Relaxed crystal structures

NaGaSiO4 (P63), relaxed in r2SCAN:
{"group": "P6_3", "cell": {"a": 8.724, "c": 8.239}, "sites": [["Na", "2a", 0, 0, 0], ["Na", "2b", "1/3", "2/3", 0.0093], ["Na", "2b", "1/3", "2/3", 0.5869], ["Ga", "6c", 0.0287, 0.3429, 0.3233], ["Si", "6c", 0.0256, 0.342, 0.7084], ["O", "6c", 0.0881, 0.5346, 0.7913], ["O", "6c", 0.1047, 0.2376, 0.811], ["O", "6c", 0.1171, 0.3812, 0.5295], ["O", "6c", 0.1885, 0.7786, 0.1919]]}

Na2Ga2ThSi3O12 (I41/acd), relaxed in r2SCAN:
{"group": "I4_1/acd", "origin": 2, "cell": {"a": 11.897, "c": 12.317}, "sites": [["Na", "16e", 0.1321, 0, 0.25], ["Th", "8b", 0, 0.25, 0.125], ["Ga", "16c", 0, 0, 0], ["Si", "16e", 0.3762, 0, 0.25], ["Si", "8a", 0, 0.25, 0.375], ["O", "32g", -0.0358, 0.0499, 0.1549], ["O", "32g", 0.1499, -0.0446, 0.0428], ["O", "32g", 0.0475, 0.1564, -0.039]]}

NaGaSi2O6 (Pbca), relaxed in r2SCAN:
{"group": "Pbca", "cell": {"a": 18.178, "b": 8.701, "c": 5.277}, "sites": [["Ga", "8c", 0.3741, 0.652, 0.8795], ["Na", "8c", 0.3822, 0.4542, 0.3805], ["Si", "8c", 0.2701, 0.3421, 0.0278], ["Si", "8c", 0.4781, 0.3396, 0.8015], ["O", "8c", 0.1801, 0.3312, 0.0473], ["O", "8c", 0.3052, 0.5104, 0.0245], ["O", "8c", 0.3001, 0.2442, 0.7851], ["O", "8c", 0.5676, 0.3243, 0.8011], ["O", "8c", 0.4456, 0.5077, 0.7566], ["O", "8c", 0.4465, 0.2345, 0.5652]]}

NaGaSi2O6 (Pbca), relaxed in BEEF-vdW:
{"group": "Pbca", "cell": {"a": 18.488, "b": 8.825, "c": 5.341}, "sites": [["Ga", "8c", 0.374, 0.6483, 0.8816], ["Na", "8c", 0.382, 0.4537, 0.3816], ["Si", "8c", 0.2695, 0.3411, 0.031], ["Si", "8c", 0.4786, 0.3389, 0.8028], ["O", "8c", 0.1803, 0.3314, 0.0494], ["O", "8c", 0.3047, 0.5077, 0.0283], ["O", "8c", 0.2991, 0.2438, 0.7887], ["O", "8c", 0.5674, 0.3253, 0.8011], ["O", "8c", 0.4455, 0.5049, 0.7562], ["O", "8c", 0.4476, 0.2339, 0.5669]]}

Na2Ga2O(BO3)2 (P-31c), relaxed in r2SCAN:
{"group": "P-31c", "cell": {"a": 4.868, "c": 15.493}, "sites": [["Na", "2b", 0, 0, 0], ["Na", "2a", 0, 0, 0.25], ["Ga", "4f", "1/3", "2/3", 0.134], ["B", "4f", "2/3", "1/3", 0.1012], ["O", "12i", 0.3839, 0.3318, 0.1009], ["O", "2c", "1/3", "2/3", 0.25]]}

KNaGa2O(BO3)2 (P-31c), relaxed in r2SCAN:
{"group": "P-31c", "cell": {"a": 4.917, "c": 15.562}, "sites": [["Na", "2b", 0, 0, 0], ["K", "2a", 0, 0, 0.25], ["Ga", "4f", "1/3", "2/3", 0.1338], ["B", "4f", "2/3", "1/3", 0.0993], ["O", "12i", 0.3907, 0.3406, 0.099], ["O", "2c", "1/3", "2/3", 0.25]]}

NaGaSi2O6 (Pbcn), relaxed in r2SCAN:
{"group": "Pbcn", "cell": {"a": 9.113, "b": 8.672, "c": 5.281}, "sites": [["Ga", "4c", 0, 0.0981, 0.75], ["Na", "4c", 0, 0.2935, 0.25], ["Si", "8d", 0.2906, 0.091, 0.1136], ["O", "8d", 0.1121, 0.0784, 0.0857], ["O", "8d", 0.3591, 0.2607, 0.1116], ["O", "8d", 0.3526, -0.0007, 0.3618]]}

NaGaSi2O6 (P43212), relaxed in r2SCAN:
{"group": "P4_32_12", "cell": {"a": 7.369, "c": 9.682}, "sites": [["Na", "4a", 0.8332, 0.8332, 0], ["Ga", "4a", 0.4564, 0.4564, 0], ["Si", "8b", 0.3787, 0.1473, 0.1944], ["O", "8b", 0.5457, 0.0919, 0.2968], ["O", "8b", 0.2002, 0.0772, 0.2747], ["O", "8b", 0.3765, 0.3626, 0.1636]]}

NaGaSi2O6 (I41/a), relaxed in r2SCAN:
{"group": "I4_1/a", "origin": 2, "cell": {"a": 12.473, "c": 14.058}, "sites": [["Na", "16f", 0.3781, 0.3692, 0.1027], ["Si", "16f", 0.0307, 0.4083, 0.1683], ["Ga", "16f", 0.1625, 0.6196, 0.1225], ["Si", "16f", 0.3996, 0.6339, 0.0813], ["O", "16f", 0.125, 0.3375, 0.1197], ["O", "16f", 0.0474, 0.5307, 0.1345], ["O", "16f", 0.1452, 0.7021, 0.23], ["O", "16f", 0.1384, 0.7208, 0.0316], ["O", "16f", 0.2961, 0.5593, 0.1056], ["O", "16f", 0.489, 0.6154, 0.1649]]}
